Relaxed structures: P-3m1 TiTe2(0001) on I4/mmm Mn3Ga(001)

6 cells of TiTe2(0001) on 5 of Mn3Ga(001), with [11-20] along [100]; the film is strained by +0.5% and −3.3% in the plane and +1.7% along its normal. The learned potential PET-MAD placed the film on the substrate, for up to three pairs of terminations. DFT then relaxed up to 6 Å on each side of the interface, with the rest of the substrate held and the rest of the film rigid, and the same atoms of each slab alone.

The strained slab of P-3m1 TiTe2(0001) alone (24 Te and 12 Ti atoms), relaxed in r2SCAN+rVV10:
36
Lattice="3.8025 0 0 0 19.0125 0 0 0 24" pbc="T T F"
Te 0.016 1.191 6.925
Te 1.917 4.359 6.924
Te 0.016 7.527 6.925
Te 1.917 10.696 6.925
Te 0.015 13.865 6.925
Te 1.917 17.034 6.925
Ti 1.916 0.164 8.657
Ti 0.014 3.333 8.656
Ti 1.917 6.501 8.657
Ti 0.014 9.67 8.657
Ti 1.916 12.839 8.657
Ti 0.015 16.008 8.657
Te 1.917 2.295 10.37
Te 0.016 5.463 10.37
Te 1.917 8.631 10.37
Te 0.016 11.8 10.37
Te 1.917 14.969 10.37
Te 0.016 18.138 10.37
Te 0.014 1.284 13.605
Te 1.915 4.452 13.605
Te 0.014 7.621 13.605
Te 1.915 10.79 13.605
Te 0.014 13.959 13.605
Te 1.915 17.127 13.605
Ti 1.912 0.237 15.333
Ti 0.011 3.406 15.333
Ti 1.912 6.575 15.333
Ti 0.011 9.744 15.333
Ti 1.912 12.912 15.333
Ti 0.011 16.081 15.333
Te 1.914 2.378 17.067
Te 0.013 5.547 17.067
Te 1.914 8.716 17.067
Te 0.013 11.884 17.067
Te 1.914 15.053 17.067
Te 0.013 18.222 17.067

The interface (20 Ga, 60 Mn, 24 Te and 12 Ti atoms), relaxed in r2SCAN+rVV10:
116
Lattice="3.8025 0 0 0 19.0125 0 0 0 40.32" pbc="T T F"
Mn 1.901 0 7.419
Mn 0 1.901 7.419
Mn 1.901 3.803 7.419
Mn 0 5.704 7.419
Mn 1.901 7.605 7.419
Mn 0 9.506 7.419
Mn 1.901 11.408 7.419
Mn 0 13.309 7.419
Mn 1.901 15.21 7.419
Mn 0 17.111 7.419
Ga 0 0 9.239
Mn 1.901 1.901 9.239
Ga 0 3.803 9.239
Mn 1.901 5.704 9.239
Ga 0 7.605 9.239
Mn 1.901 9.506 9.239
Ga 0 11.408 9.239
Mn 1.901 13.309 9.239
Ga 0 15.21 9.239
Mn 1.901 17.111 9.239
Mn 1.901 0 11.058
Mn 0 1.901 11.058
Mn 1.901 3.803 11.058
Mn 0 5.704 11.058
Mn 1.901 7.605 11.058
Mn 0 9.506 11.058
Mn 1.901 11.408 11.058
Mn 0 13.309 11.058
Mn 1.901 15.21 11.058
Mn 0 17.111 11.058
Mn 0 0 12.878
Ga 1.901 1.901 12.878
Mn 0 3.803 12.878
Ga 1.901 5.704 12.878
Mn 0 7.605 12.878
Ga 1.901 9.506 12.878
Mn 0 11.408 12.878
Ga 1.901 13.309 12.878
Mn 0 15.21 12.878
Ga 1.901 17.111 12.878
Mn 1.901 0 14.698
Mn 0 1.901 14.698
Mn 1.901 3.803 14.698
Mn 0 5.704 14.698
Mn 1.901 7.605 14.698
Mn 0 9.506 14.698
Mn 1.901 11.408 14.698
Mn 0 13.309 14.698
Mn 1.901 15.21 14.698
Mn 0 17.111 14.698
Mn 1.901 1.897 16.501
Ga 3.802 3.798 16.508
Mn 1.901 5.711 16.52
Ga 0.001 7.618 16.539
Mn 1.903 9.51 16.54
Ga 0.002 11.397 16.548
Mn 1.902 13.308 16.522
Ga 0 15.218 16.521
Mn 1.901 17.108 16.51
Ga 0 19.007 16.506
Mn 0 1.907 18.287
Mn 1.897 3.78 18.282
Mn 0 5.678 18.286
Mn 1.905 7.612 18.338
Mn 1.905 11.402 18.346
Mn 0.002 13.337 18.282
Mn 1.9 15.239 18.319
Mn 3.801 17.108 18.322
Mn 1.903 19.01 18.262
Mn 0.003 9.505 18.385
Ga 1.905 13.339 19.933
Ga 1.901 1.869 19.954
Ga 1.902 5.665 19.951
Ga 1.904 9.501 20.04
Ga 1.897 17.165 19.98
Mn 0.004 0.049 20.146
Mn 0.005 7.473 20.238
Mn 0.003 11.525 20.213
Mn 3.796 3.776 20.253
Mn 3.802 15.179 20.323
Te 0.067 12.857 22.728
Te 1.971 16.146 22.698
Te 0.074 0.285 22.824
Te 1.985 3.514 22.753
Te 0.066 6.668 22.88
Te 1.963 9.753 22.864
Ti 0.071 15.026 24.419
Ti 0.08 2.449 24.517
Ti 1.975 18.218 24.532
Ti 1.97 5.644 24.599
Ti 0.064 8.802 24.635
Ti 1.967 11.91 24.559
Te 1.979 1.391 26.183
Te 0.071 4.566 26.24
Te 1.971 14.092 26.16
Te 0.074 17.182 26.176
Te 1.966 7.752 26.309
Te 0.066 10.947 26.28
Te 0.072 0.42 29.482
Te 1.974 3.588 29.482
Te 0.072 6.757 29.482
Te 1.974 9.926 29.482
Te 0.072 13.095 29.482
Te 1.974 16.263 29.482
Ti 0.069 2.542 31.209
Ti 1.97 5.711 31.209
Ti 0.069 8.88 31.209
Ti 1.97 12.048 31.209
Ti 0.069 15.217 31.209
Ti 1.97 18.386 31.209
Te 1.972 1.514 32.943
Te 0.071 4.683 32.943
Te 1.972 7.852 32.943
Te 0.071 11.021 32.943
Te 1.972 14.189 32.943
Te 0.071 17.358 32.943
